Relaxed crystal structures

Cu6Zn3Sn3Se4S8 (Cm), relaxed in HSE06:
{"group": "Cm", "cell": {"a": 7.846, "b": 7.773, "c": 17.165, "beta": 103.3}, "sites": [["Cu", "4b", 0, 0.2347, 0], ["Cu", "4b", 0.1629, 0.2498, 0.3292], ["Cu", "4b", 0.3355, 0.2365, 0.6697], ["Zn", "2a", 0.1781, 0, 0.8418], ["Zn", "2a", 0.5066, 0, 0.5128], ["Zn", "2a", 0.841, 0, 0.172], ["Sn", "2a", 0.0018, 0, 0.508], ["Sn", "2a", 0.3326, 0, 0.1698], ["Sn", "2a", 0.6664, 0, 0.8396], ["Se", "2a", 0.2169, 0, 0.4182], ["Se", "2a", 0.5475, 0, 0.0803], ["Se", "2a", 0.6979, 0, 0.4174], ["Se", "2a", 0.8831, 0, 0.7509], ["S", "2a", 0.0376, 0, 0.0859], ["S", "2a", 0.3725, 0, 0.7548], ["S", "4b", 0.0483, 0.2519, 0.5952], ["S", "4b", 0.2129, 0.2469, 0.9255], ["S", "4b", 0.376, 0.2533, 0.2557]]}

ZnInAsSe (R3m), relaxed in HSE06:
{"group": "R3m", "cell": {"a": 4.205, "c": 20.438}, "sites": [["Zn", "3a", 0, 0, 0], ["In", "3a", 0, 0, 0.4969], ["As", "3a", 0, 0, 0.1198], ["Se", "3a", 0, 0, 0.6271]]}

Mg3ZnSe4 (P-43m), relaxed in HSE06:
{"group": "P-43m", "cell": {"a": 5.892}, "sites": [["Mg", "3c", 0, 0.5, 0.5], ["Zn", "1a", 0, 0, 0], ["Se", "4e", 0.2441, 0.2441, 0.2441]]}

ZnSe2 (Pa-3), relaxed in HSE06:
{"group": "Pa-3", "cell": {"a": 6.317}, "sites": [["Zn", "4a", 0, 0, 0], ["Se", "8c", 0.3925, 0.3925, 0.3925]]}
